Relaxed surfaces of Pd12Cu4S7 (I-43m)

Miller indices refer to the conventional cell with roughly a = 8.9 Å. A slab's termination, or an adsorbate's site, needn't be the most stable one. Unless it was free, the lattice is the bulk crystal's, which may come from another functional.

A (110) slab (8 Cu, 24 Pd and 14 S atoms), relaxed in RPBE with the first 30 atoms held:
46
Lattice="7.8255 0 0 -2.6085 7.378 0 0 0 25.5934" pbc="T T F"
Pd 4.685 0.308 6.163
Cu 3.075 4.349 6.237
Pd -1.272 4.52 6.163
S 1.776 2.512 6.287
Pd 4.673 6.609 6.623
Pd 2.079 0.339 7.074
Pd -0.374 2.073 7.074
S 5.269 1.861 7.634
S -0.002 5.588 7.634
Pd 4.744 4.012 8.186
Pd 2.201 5.81 8.186
Pd 2.117 2.994 8.648
S 4.428 6.263 8.882
Cu 0.598 0.846 9.348
Pd 3.922 0.898 9.259
Pd -0.461 3.997 9.259
S 2.366 0 10.814
Cu 6.031 0 10.814
S -0.789 2.23 10.814
Pd 4.825 3.099 10.814
S 2.609 3.689 10.814
Pd 1.313 5.582 10.814
Cu -2.01 5.686 10.814
Cu 0.598 0.846 12.28
Pd 3.922 0.898 12.369
Pd -0.461 3.997 12.369
S 4.428 6.263 12.746
Pd 2.148 3.038 12.965
Pd 4.756 4.033 13.497
Pd 2.217 5.829 13.497
S 5.197 1.844 14.013
S 0.006 5.514 14.013
Pd 2.156 0.312 14.513
Pd -0.424 2.137 14.513
Pd 4.773 6.75 15.09
S 1.793 2.536 15.217
Pd 4.731 0.389 15.719
Pd -1.21 4.59 15.719
Cu 3.856 3.022 16.029
Cu 1.564 4.642 16.029
Pd 6.545 1.783 17.17
Pd -0.501 6.765 17.17
Cu 3.772 5.334 17.258
S 5.116 7.235 17.368
S 5.355 3.754 17.524
S 1.755 6.3 17.524

A (110) slab with H added as an adsorbate (8 Cu, 1 H, 24 Pd and 14 S atoms), relaxed in RPBE with the first 31 atoms held:
47
Lattice="7.8255 0 0 -2.6085 7.378 0 0 0 25.5934" pbc="T T F"
S 5.361 3.761 5.573
S 1.759 6.308 5.573
S 5.121 7.242 5.729
Cu 3.778 5.342 5.837
Pd 6.552 1.791 5.928
Pd -0.495 6.774 5.928
Cu 3.864 3.027 7.066
Cu 1.566 4.652 7.066
Pd 4.739 0.395 7.379
Pd -1.207 4.6 7.379
S 1.802 2.548 7.874
Pd 4.777 6.756 8.006
Pd 2.158 0.327 8.578
Pd -0.411 2.144 8.578
S 5.217 1.844 9.085
S 0 5.533 9.085
Pd 4.756 4.033 9.596
Pd 2.217 5.829 9.596
Pd 2.148 3.038 10.129
S 4.428 6.263 10.348
Pd 3.922 0.898 10.724
Pd -0.461 3.997 10.724
Cu 0.598 0.846 10.814
S 2.366 0 12.28
Cu 6.031 0 12.28
S -0.789 2.23 12.28
Pd 4.825 3.099 12.28
S 2.609 3.689 12.28
Pd 1.313 5.582 12.28
Cu -2.01 5.686 12.28
Cu 0.598 0.846 13.745
Pd 3.94 0.875 13.842
Pd -0.415 4.012 13.874
S 4.335 6.271 14.175
Pd 2.156 2.991 14.443
Pd 4.768 4.047 14.83
Pd 2.163 5.748 15.011
S 5.329 1.898 15.369
S -0.032 5.464 15.648
Pd 2.089 0.284 16.021
Pd -0.357 2.167 16.009
Pd 4.664 6.768 16.386
S 1.86 2.49 16.748
Pd 4.664 0.471 16.916
Pd -1.604 4.611 17.102
Cu 3.628 3.782 17.185
H 4.827 4.43 18.112

A (110) slab with H added as an adsorbate (8 Cu, 1 H, 24 Pd and 14 S atoms), relaxed in RPBE with the first 31 atoms held:
47
Lattice="7.8255 0 0 -2.6085 7.378 0 0 0 25.5934" pbc="T T F"
S 5.361 3.761 5.573
S 1.759 6.308 5.573
S 5.121 7.242 5.729
Cu 3.778 5.342 5.837
Pd 6.552 1.791 5.928
Pd -0.495 6.774 5.928
Cu 3.864 3.027 7.066
Cu 1.566 4.652 7.066
Pd 4.739 0.395 7.379
Pd -1.207 4.6 7.379
S 1.802 2.548 7.874
Pd 4.777 6.756 8.006
Pd 2.158 0.327 8.578
Pd -0.411 2.144 8.578
S 5.217 1.844 9.085
S 0 5.533 9.085
Pd 4.756 4.033 9.596
Pd 2.217 5.829 9.596
Pd 2.148 3.038 10.129
S 4.428 6.263 10.348
Pd 3.922 0.898 10.724
Pd -0.461 3.997 10.724
Cu 0.598 0.846 10.814
S 2.366 0 12.28
Cu 6.031 0 12.28
S -0.789 2.23 12.28
Pd 4.825 3.099 12.28
S 2.609 3.689 12.28
Pd 1.313 5.582 12.28
Cu -2.01 5.686 12.28
Cu 0.598 0.846 13.745
Pd 3.917 0.918 13.876
Pd -0.442 4 13.876
S 4.438 6.279 14.135
Pd 2.121 3.001 14.441
Pd 4.737 3.997 14.897
Pd 2.187 5.8 14.897
S 5.264 1.864 15.499
S 0 5.586 15.5
Pd 2.078 0.346 16.032
Pd -0.371 2.077 16.032
Pd 4.58 6.483 16.543
S 1.79 2.537 16.781
Cu 3.091 4.372 16.936
Pd 4.719 0.288 16.962
Pd -1.308 4.55 16.963
H 4.459 6.31 18.113

A (110) slab (8 Cu, 24 Pd and 14 S atoms), relaxed in RPBE with the first 31 atoms held:
46
Lattice="7.8255 0 0 -2.6085 7.378 0 0 0 25.5934" pbc="T T F"
S 5.361 3.761 5.573
S 1.759 6.308 5.573
S 5.121 7.242 5.729
Cu 3.778 5.342 5.837
Pd 6.552 1.791 5.928
Pd -0.495 6.774 5.928
Cu 3.864 3.027 7.066
Cu 1.566 4.652 7.066
Pd 4.739 0.395 7.379
Pd -1.207 4.6 7.379
S 1.802 2.548 7.874
Pd 4.777 6.756 8.006
Pd 2.158 0.327 8.578
Pd -0.411 2.144 8.578
S 5.217 1.844 9.085
S 0 5.533 9.085
Pd 4.756 4.033 9.596
Pd 2.217 5.829 9.596
Pd 2.148 3.038 10.129
S 4.428 6.263 10.348
Pd 3.922 0.898 10.724
Pd -0.461 3.997 10.724
Cu 0.598 0.846 10.814
S 2.366 0 12.28
Cu 6.031 0 12.28
S -0.789 2.23 12.28
Pd 4.825 3.099 12.28
S 2.609 3.689 12.28
Pd 1.313 5.582 12.28
Cu -2.01 5.686 12.28
Cu 0.598 0.846 13.745
Pd 3.926 0.929 13.87
Pd -0.435 4.012 13.869
S 4.431 6.272 14.149
Pd 2.118 2.998 14.445
Pd 4.741 4.022 14.883
Pd 2.208 5.812 14.886
S 5.265 1.885 15.506
S 0.018 5.593 15.505
Pd 2.081 0.35 16.025
Pd -0.367 2.078 16.023
Pd 4.68 6.619 16.418
S 1.784 2.527 16.803
Pd 4.688 0.276 16.925
Cu 3.087 4.366 16.85
Pd -1.305 4.51 16.925

A (111) slab (12 Cu, 36 Pd and 21 S atoms), relaxed in RPBE with the first 30 atoms held:
69
Lattice="12.779 0 0 6.3895 11.067 0 0 0 22.9466" pbc="T T F"
S 6.39 3.689 9.749
S 3.195 1.844 9.991
S 9.584 1.844 9.991
S 6.39 7.378 9.991
Cu 12.779 5.686 10.59
Cu 11.313 8.224 10.59
Cu 14.245 8.224 10.59
Cu 0 0 10.805
Pd 6.39 1.893 11.304
Pd 4.834 4.587 11.304
Pd 7.945 4.587 11.304
S 12.779 2.23 11.811
S 8.321 9.952 11.811
S 17.237 9.952 11.811
Pd 11.224 3.997 12.139
Pd 14.334 3.997 12.139
Pd 9.073 7.722 12.139
Pd 16.485 7.722 12.139
Pd 10.628 10.416 12.139
Pd 14.93 10.416 12.139
Pd 3.706 2.14 12.208
Pd 9.073 2.14 12.208
Pd 6.39 6.788 12.208
S 12.779 7.378 12.357
S 6.39 0 12.6
S 3.195 5.533 12.6
S 9.584 5.533 12.6
Cu 1.466 0.846 13.198
Cu 11.313 0.846 13.198
Cu 6.39 9.375 13.198
S 0 0 7.292
Cu 12.779 7.378 8.626
Pd 1.523 0.879 8.821
Pd 11.256 0.879 8.821
Pd 6.39 9.308 8.821
S 10.822 6.248 9.066
S 14.736 6.248 9.066
S 12.779 9.638 9.066
Pd 4.813 0.261 9.573
Pd 7.966 0.261 9.573
Pd 2.633 4.038 9.573
Pd 10.146 4.038 9.573
Pd 4.209 6.768 9.573
Pd 8.57 6.768 9.573
Pd 12.779 3.057 9.681
Pd 9.037 9.538 9.681
Pd 16.521 9.538 9.681
Cu 6.39 3.689 13.117
Pd 12.779 5.564 13.919
Pd 11.208 8.285 13.919
Pd 14.35 8.285 13.919
S 4.237 2.446 14.513
S 8.542 2.446 14.513
S 6.39 6.174 14.513
Pd 10.098 5.83 14.738
Pd 15.461 5.83 14.738
Pd 12.779 10.474 14.738
Pd 3.641 0.222 14.806
Pd 9.138 0.222 14.806
Pd 2.013 3.043 14.806
Pd 10.766 3.043 14.806
Pd 4.761 7.802 14.806
Pd 8.018 7.802 14.806
Cu 6.39 2.034 14.948
Cu 4.956 4.517 14.948
Cu 7.823 4.517 14.948
S 12.779 3.866 15.453
S 9.737 9.134 15.453
S 15.821 9.134 15.453

A (111) slab (12 Cu, 36 Pd and 21 S atoms), relaxed in RPBE with the first 41 atoms held:
69
Lattice="12.779 0 0 6.3895 11.067 0 0 0 22.9466" pbc="T T F"
S 0 0 6.042
Cu 12.779 7.378 7.376
Pd 1.523 0.879 7.571
Pd 11.256 0.879 7.571
Pd 6.39 9.308 7.571
S 10.822 6.248 7.816
S 14.736 6.248 7.816
S 12.779 9.638 7.816
Pd 4.813 0.261 8.323
Pd 7.966 0.261 8.323
Pd 2.633 4.038 8.323
Pd 10.146 4.038 8.323
Pd 4.209 6.768 8.323
Pd 8.57 6.768 8.323
Pd 12.779 3.057 8.431
Pd 9.037 9.538 8.431
Pd 16.521 9.538 8.431
S 6.39 3.689 8.499
S 3.195 1.844 8.741
S 9.584 1.844 8.741
S 6.39 7.378 8.741
Cu 12.779 5.686 9.34
Cu 11.313 8.224 9.34
Cu 14.245 8.224 9.34
Cu 0 0 9.555
Pd 6.39 1.893 10.054
Pd 4.834 4.587 10.054
Pd 7.945 4.587 10.054
S 12.779 2.23 10.561
S 8.321 9.952 10.561
S 17.237 9.952 10.561
Pd 11.224 3.997 10.889
Pd 14.334 3.997 10.889
Pd 9.073 7.722 10.889
Pd 16.485 7.722 10.889
Pd 10.628 10.416 10.889
Pd 14.93 10.416 10.889
Pd 3.706 2.14 10.958
Pd 9.073 2.14 10.958
Pd 6.39 6.788 10.958
S 12.779 7.378 11.107
S 9.606 5.546 11.246
S 15.952 5.546 11.246
S 12.779 11.042 11.246
Cu 1.508 0.871 11.857
Cu 11.271 0.871 11.857
Cu 6.39 3.689 11.868
Cu 6.39 9.325 11.857
Pd 12.779 5.57 12.672
Pd 11.213 8.282 12.672
Pd 14.345 8.282 12.672
S 4.241 2.448 13.265
S 8.538 2.448 13.265
S 6.39 6.17 13.265
Pd 10.075 5.817 13.401
Pd 15.483 5.817 13.401
Pd 12.779 10.501 13.401
Pd 3.643 0.224 13.547
Pd 9.136 0.224 13.547
Pd 2.016 3.043 13.547
Pd 10.763 3.043 13.547
Pd 4.762 7.8 13.547
Pd 8.017 7.8 13.547
Cu 6.39 2.044 13.707
Cu 4.965 4.511 13.707
Cu 7.814 4.511 13.707
S 12.779 3.861 14.192
S 9.733 9.137 14.192
S 15.825 9.137 14.192

A (111) slab (12 Cu, 36 Pd and 21 S atoms), relaxed in RPBE with the first 48 atoms held:
69
Lattice="12.779 0 0 6.3895 11.067 0 0 0 22.9466" pbc="T T F"
S 12.779 3.866 6.243
S 9.737 9.134 6.243
S 15.821 9.134 6.243
Cu 6.39 2.034 6.748
Cu 4.956 4.517 6.748
Cu 7.823 4.517 6.748
Pd 3.641 0.222 6.891
Pd 9.138 0.222 6.891
Pd 2.013 3.043 6.891
Pd 10.766 3.043 6.891
Pd 4.761 7.802 6.891
Pd 8.018 7.802 6.891
Pd 10.098 5.83 6.959
Pd 15.461 5.83 6.959
Pd 12.779 10.474 6.959
S 4.237 2.446 7.183
S 8.542 2.446 7.183
S 6.39 6.174 7.183
Pd 12.779 5.564 7.777
Pd 11.208 8.285 7.777
Pd 14.35 8.285 7.777
Cu 1.466 0.846 8.499
Cu 11.313 0.846 8.499
Cu 6.39 9.375 8.499
Cu 6.39 3.689 8.58
S 6.39 0 9.097
S 3.195 5.533 9.097
S 9.584 5.533 9.097
S 12.779 7.378 9.34
Pd 3.706 2.14 9.489
Pd 9.073 2.14 9.489
Pd 6.39 6.788 9.489
Pd 11.224 3.997 9.557
Pd 14.334 3.997 9.557
Pd 9.073 7.722 9.557
Pd 16.485 7.722 9.557
Pd 10.628 10.416 9.557
Pd 14.93 10.416 9.557
S 12.779 2.23 9.885
S 8.321 9.952 9.885
S 17.237 9.952 9.885
Pd 6.39 1.893 10.392
Pd 4.834 4.587 10.392
Pd 7.945 4.587 10.392
Cu 0 0 10.892
Cu 12.779 5.686 11.107
Cu 11.313 8.224 11.107
Cu 14.245 8.224 11.107
S 3.239 1.87 11.761
S 9.54 1.87 11.761
S 6.39 7.327 11.761
S 6.39 3.689 11.853
Pd 12.779 3.048 12.017
Pd 9.029 9.543 12.017
Pd 16.529 9.543 12.017
Pd 4.828 0.253 12.132
Pd 7.951 0.253 12.132
Pd 2.633 4.055 12.132
Pd 10.146 4.055 12.132
Pd 4.194 6.759 12.132
Pd 8.585 6.759 12.132
S 10.835 6.256 12.627
S 14.723 6.256 12.627
S 12.779 9.622 12.627
Pd 1.537 0.888 12.877
Pd 11.242 0.888 12.877
Pd 6.39 9.292 12.877
Cu 12.779 7.378 13.082
S 0 0 14.385

A (111) slab with H added as an adsorbate (12 Cu, 1 H, 36 Pd and 21 S atoms), relaxed in RPBE with the first 41 atoms held:
70
Lattice="12.779 0 0 6.3895 11.067 0 0 0 22.9466" pbc="T T F"
S 0 0 6.042
Cu 12.779 7.378 7.376
Pd 1.523 0.879 7.571
Pd 11.256 0.879 7.571
Pd 6.39 9.308 7.571
S 10.822 6.248 7.816
S 14.736 6.248 7.816
S 12.779 9.638 7.816
Pd 4.813 0.261 8.323
Pd 7.966 0.261 8.323
Pd 2.633 4.038 8.323
Pd 10.146 4.038 8.323
Pd 4.209 6.768 8.323
Pd 8.57 6.768 8.323
Pd 12.779 3.057 8.431
Pd 9.037 9.538 8.431
Pd 16.521 9.538 8.431
S 6.39 3.689 8.499
S 3.195 1.844 8.741
S 9.584 1.844 8.741
S 6.39 7.378 8.741
Cu 12.779 5.686 9.34
Cu 11.313 8.224 9.34
Cu 14.245 8.224 9.34
Cu 0 0 9.555
Pd 6.39 1.893 10.054
Pd 4.834 4.587 10.054
Pd 7.945 4.587 10.054
S 12.779 2.23 10.561
S 8.321 9.952 10.561
S 17.237 9.952 10.561
Pd 11.224 3.997 10.889
Pd 14.334 3.997 10.889
Pd 9.073 7.722 10.889
Pd 16.485 7.722 10.889
Pd 10.628 10.416 10.889
Pd 14.93 10.416 10.889
Pd 3.706 2.14 10.958
Pd 9.073 2.14 10.958
Pd 6.39 6.788 10.958
S 12.779 7.378 11.107
S 9.604 5.545 11.247
S 15.946 5.552 11.232
S 12.781 11.034 11.232
Cu 11.285 0.868 11.848
Cu 6.395 9.339 11.848
Cu 1.515 0.874 11.857
Cu 6.367 3.676 11.856
Pd 12.772 5.595 12.749
Pd 11.232 8.263 12.749
Pd 14.35 8.285 12.665
S 4.277 2.469 13.258
S 8.574 2.455 13.266
S 6.413 6.197 13.266
Pd 10.023 5.787 13.449
Pd 15.524 5.82 13.396
Pd 12.802 10.534 13.396
Pd 3.68 0.244 13.544
Pd 10.803 3.011 13.548
Pd 2.051 3.064 13.544
Pd 8.009 7.85 13.548
Pd 9.157 0.231 13.557
H 11.736 6.776 13.633
Pd 4.779 7.815 13.557
Cu 6.425 2.067 13.722
Cu 5.003 4.53 13.722
Cu 7.778 4.49 13.692
S 12.809 3.808 14.225
S 15.838 9.144 14.192
S 9.703 9.189 14.225

A (111) slab with H added as an adsorbate (12 Cu, 1 H, 36 Pd and 21 S atoms), relaxed in RPBE with the first 48 atoms held:
70
Lattice="12.779 0 0 6.3895 11.067 0 0 0 22.9466" pbc="T T F"
S 12.779 3.866 6.243
S 9.737 9.134 6.243
S 15.821 9.134 6.243
Cu 6.39 2.034 6.748
Cu 4.956 4.517 6.748
Cu 7.823 4.517 6.748
Pd 3.641 0.222 6.891
Pd 9.138 0.222 6.891
Pd 2.013 3.043 6.891
Pd 10.766 3.043 6.891
Pd 4.761 7.802 6.891
Pd 8.018 7.802 6.891
Pd 10.098 5.83 6.959
Pd 15.461 5.83 6.959
Pd 12.779 10.474 6.959
S 4.237 2.446 7.183
S 8.542 2.446 7.183
S 6.39 6.174 7.183
Pd 12.779 5.564 7.777
Pd 11.208 8.285 7.777
Pd 14.35 8.285 7.777
Cu 1.466 0.846 8.499
Cu 11.313 0.846 8.499
Cu 6.39 9.375 8.499
Cu 6.39 3.689 8.58
S 6.39 0 9.097
S 3.195 5.533 9.097
S 9.584 5.533 9.097
S 12.779 7.378 9.34
Pd 3.706 2.14 9.489
Pd 9.073 2.14 9.489
Pd 6.39 6.788 9.489
Pd 11.224 3.997 9.557
Pd 14.334 3.997 9.557
Pd 9.073 7.722 9.557
Pd 16.485 7.722 9.557
Pd 10.628 10.416 9.557
Pd 14.93 10.416 9.557
S 12.779 2.23 9.885
S 8.321 9.952 9.885
S 17.237 9.952 9.885
Pd 6.39 1.893 10.392
Pd 4.834 4.587 10.392
Pd 7.945 4.587 10.392
Cu 0 0 10.892
Cu 12.779 5.686 11.107
Cu 11.313 8.224 11.107
Cu 14.245 8.224 11.107
S 3.211 1.901 11.761
S 9.568 1.901 11.761
S 6.39 7.316 11.758
S 6.39 3.691 11.853
Pd 9.028 9.558 12.016
Pd 16.53 9.558 12.016
Pd 4.812 0.288 12.131
Pd 7.967 0.288 12.131
Pd 4.191 6.768 12.132
Pd 8.588 6.768 12.132
Pd 12.779 3.067 12.168
Pd 2.588 4.089 12.152
Pd 10.191 4.089 12.152
S 10.841 6.301 12.625
S 14.717 6.301 12.625
S 12.779 9.67 12.614
Pd 1.534 0.894 12.914
Pd 11.245 0.894 12.914
Pd 6.39 9.276 12.885
Cu 12.779 7.44 13.098
H 12.779 3.608 13.626
S 6.39 11.036 14.392

A (111) slab with H added as an adsorbate (12 Cu, 1 H, 36 Pd and 21 S atoms), relaxed in RPBE with the first 41 atoms held:
70
Lattice="12.779 0 0 6.3895 11.067 0 0 0 22.9466" pbc="T T F"
S 0 0 6.042
Cu 12.779 7.378 7.376
Pd 1.523 0.879 7.571
Pd 11.256 0.879 7.571
Pd 6.39 9.308 7.571
S 10.822 6.248 7.816
S 14.736 6.248 7.816
S 12.779 9.638 7.816
Pd 4.813 0.261 8.323
Pd 7.966 0.261 8.323
Pd 2.633 4.038 8.323
Pd 10.146 4.038 8.323
Pd 4.209 6.768 8.323
Pd 8.57 6.768 8.323
Pd 12.779 3.057 8.431
Pd 9.037 9.538 8.431
Pd 16.521 9.538 8.431
S 6.39 3.689 8.499
S 3.195 1.844 8.741
S 9.584 1.844 8.741
S 6.39 7.378 8.741
Cu 12.779 5.686 9.34
Cu 11.313 8.224 9.34
Cu 14.245 8.224 9.34
Cu 0 0 9.555
Pd 6.39 1.893 10.054
Pd 4.834 4.587 10.054
Pd 7.945 4.587 10.054
S 12.779 2.23 10.561
S 8.321 9.952 10.561
S 17.237 9.952 10.561
Pd 11.224 3.997 10.889
Pd 14.334 3.997 10.889
Pd 9.073 7.722 10.889
Pd 16.485 7.722 10.889
Pd 10.628 10.416 10.889
Pd 14.93 10.416 10.889
Pd 3.706 2.14 10.958
Pd 9.073 2.14 10.958
Pd 6.39 6.788 10.958
S 12.779 7.378 11.107
S 9.609 5.548 11.236
S 15.944 5.552 11.231
S 12.78 11.032 11.231
Cu 11.258 0.874 11.836
Cu 6.386 9.312 11.836
Cu 1.499 0.866 11.853
Cu 6.346 3.664 11.878
Pd 12.767 5.566 12.667
Pd 11.204 8.273 12.667
Pd 14.307 8.26 12.664
S 4.322 2.495 13.251
S 8.596 2.471 13.256
S 6.438 6.209 13.256
Pd 10.054 5.805 13.397
Pd 15.456 5.762 13.391
Pd 12.718 10.504 13.391
Pd 3.625 0.283 13.536
Pd 2.058 2.998 13.536
Pd 10.816 3.041 13.552
Pd 8.041 7.846 13.552
Pd 9.013 0.281 13.679
Cu 6.461 2.028 13.737
Cu 7.79 4.498 13.695
Cu 4.987 4.582 13.737
Pd 4.75 7.665 13.679
S 12.84 3.852 14.185
S 15.813 9.13 14.236
S 9.756 9.194 14.185
H 15.318 8.844 15.472
